Relaxed structures: Fm-3m Ca(111) on P63/mmc V2GaC(0001)

4 cells of Ca(111) on 7 of V2GaC(0001), with [1-10] along [5-4-10]; the film is strained by −1.9% and −1.9% in the plane and +0.4% along its normal. The learned potential PET-MAD placed the film on the substrate, for up to three pairs of terminations. DFT then relaxed up to 6 Å on each side of the interface, with the rest of the substrate held and the rest of the film rigid, and the same atoms of each slab alone.

The interface (C14Ca16Ga14V28), relaxed in r2SCAN+rVV10:
72
Lattice="-1.456 7.5657 0 -5.8241 -5.0438 0 0 0 38.4" pbc="T T F"
Ga -5.823 -3.357 7.657
Ga -4.367 -0.835 7.657
Ga -1.455 -0.835 7.657
Ga -5.823 1.686 7.657
Ga -2.911 1.686 7.657
Ga -4.367 4.208 7.657
Ga -1.455 4.208 7.657
V -5.824 -1.679 9.742
V -2.912 -1.679 9.742
V -4.368 0.843 9.742
V -1.456 0.843 9.742
V -5.824 3.365 9.742
V -2.912 3.365 9.742
V -1.456 5.887 9.742
C -4.37 -2.519 10.843
C -5.826 0.003 10.843
C -2.914 0.003 10.843
C -0.002 0.003 10.843
C -4.37 2.525 10.843
C -1.458 2.525 10.843
C -2.914 5.047 10.843
V -5.825 -3.36 11.945
V -4.369 -0.838 11.945
V -1.457 -0.838 11.945
V -5.825 1.684 11.945
V -2.913 1.684 11.945
V -4.369 4.206 11.945
V -1.457 4.206 11.945
Ga -5.828 -1.676 14.025
Ga -2.908 -1.676 14.025
Ga -1.457 0.843 14.024
Ga -4.37 0.85 14.025
Ga -5.827 3.363 14.025
Ga -2.909 3.366 14.024
Ga -1.454 5.889 14.026
V -5.832 -3.366 16.115
V -4.371 -0.831 16.107
V -1.446 -0.835 16.119
V -5.827 1.68 16.121
V -2.91 1.685 16.122
V -4.362 4.196 16.109
V -1.458 4.206 16.122
C -5.82 -5.038 17.245
C -4.367 -2.525 17.204
C -5.835 -0.004 17.237
C -2.916 0.016 17.227
C -4.355 2.52 17.236
C -1.462 2.52 17.238
C -2.91 5.053 17.232
V -5.814 -1.711 18.28
V -2.929 -1.663 18.253
V -4.386 0.836 18.3
V -1.466 0.843 18.318
V -5.794 3.374 18.284
V -2.9 3.386 18.315
V -1.461 5.893 18.322
Ca -5.48 -4.48 21.088
Ca -2.552 -1.984 21.127
Ca -6.196 -0.688 21.093
Ca -3.271 1.815 21.083
Ca -4.743 -2.378 24.401
Ca -1.83 0.14 24.389
Ca -5.469 1.405 24.379
Ca -2.557 3.925 24.39
Ca -4.009 -0.275 27.63
Ca -1.097 2.247 27.63
Ca -4.737 3.508 27.63
Ca -1.825 6.03 27.63
Ca -5.466 -4.473 30.792
Ca -2.554 -1.951 30.792
Ca -6.194 -0.69 30.792
Ca -3.282 1.832 30.792

The strained slab of Fm-3m Ca(111) alone (Ca16), relaxed in r2SCAN+rVV10:
16
Lattice="-1.456 7.5657 0 -5.8241 -5.0438 0 0 0 23.04" pbc="T T F"
Ca -5.498 -4.482 6.76
Ca -2.588 -1.961 6.763
Ca -6.227 -0.699 6.77
Ca -3.313 1.823 6.764
Ca -4.757 -2.377 9.91
Ca -1.842 0.146 9.911
Ca -5.481 1.412 9.911
Ca -2.57 3.931 9.91
Ca -4.016 -0.279 13.118
Ca -1.104 2.243 13.118
Ca -4.744 3.504 13.118
Ca -1.832 6.026 13.118
Ca -5.473 -4.477 16.28
Ca -2.561 -1.955 16.28
Ca -6.201 -0.694 16.28
Ca -3.289 1.827 16.28

The interface (C14Ca16Ga14V28), relaxed in r2SCAN+rVV10:
72
Lattice="-1.456 7.5657 0 -5.8241 -5.0438 0 0 0 36" pbc="T T F"
V -5.825 -3.364 6.574
V -4.369 -0.842 6.574
V -1.457 -0.842 6.574
V -5.825 1.68 6.574
V -2.913 1.68 6.574
V -4.369 4.202 6.574
V -1.457 4.202 6.574
C -4.367 -2.522 7.615
C -5.823 0 7.615
C -2.911 0 7.615
C 0.001 0 7.615
C -4.367 2.522 7.615
C -1.455 2.522 7.615
C -2.911 5.044 7.615
V -5.822 -1.681 8.716
V -2.91 -1.681 8.716
V -4.366 0.841 8.716
V -1.454 0.84 8.716
V -5.822 3.362 8.716
V -2.91 3.362 8.716
V -1.454 5.884 8.716
Ga -5.824 -3.362 10.815
Ga -4.368 -0.841 10.815
Ga -1.456 -0.841 10.815
Ga -5.824 1.681 10.815
Ga -2.912 1.681 10.815
Ga -4.368 4.203 10.815
Ga -1.456 4.203 10.815
V -5.834 -1.683 12.896
V -2.897 -1.686 12.909
V -4.372 0.842 12.879
V -1.45 0.837 12.896
V -5.827 3.371 12.896
V -2.917 3.382 12.908
V -1.472 5.874 12.912
C -4.376 -2.528 13.991
C -5.835 -0.016 14
C -2.895 0.003 13.996
C -0.005 0.007 13.996
C -4.383 2.537 13.995
C -1.449 2.523 13.991
C -2.915 5.045 14.072
V -4.356 -0.849 15.043
V -5.839 1.674 15.05
V -2.914 1.7 15.039
V -5.825 -3.36 15.11
V -1.431 -0.812 15.139
V -4.41 4.213 15.133
V -1.449 4.164 15.143
Ga -4.35 0.833 16.933
Ga -5.484 -1.682 17.325
Ga -2.758 -1.416 17.32
Ga -1.629 1.19 17.311
Ga -6.042 3.044 17.335
Ga -3.266 3.371 17.323
Ga -1.315 5.607 17.338
Ca -3.72 -2.929 19.745
Ca -0.83 -0.391 19.746
Ca -1.5 3.396 19.747
Ca -4.495 0.894 19.753
Ca -3.079 -0.766 23.042
Ca -3.795 3.006 23.047
Ca -5.983 -3.293 23.061
Ca -6.703 0.495 23.052
Ca -5.265 -1.179 26.291
Ca -2.353 1.343 26.291
Ca -5.993 2.604 26.291
Ca -3.081 5.126 26.291
Ca -3.81 -2.855 29.453
Ca -0.898 -0.333 29.453
Ca -4.538 0.928 29.453
Ca -1.626 3.449 29.453
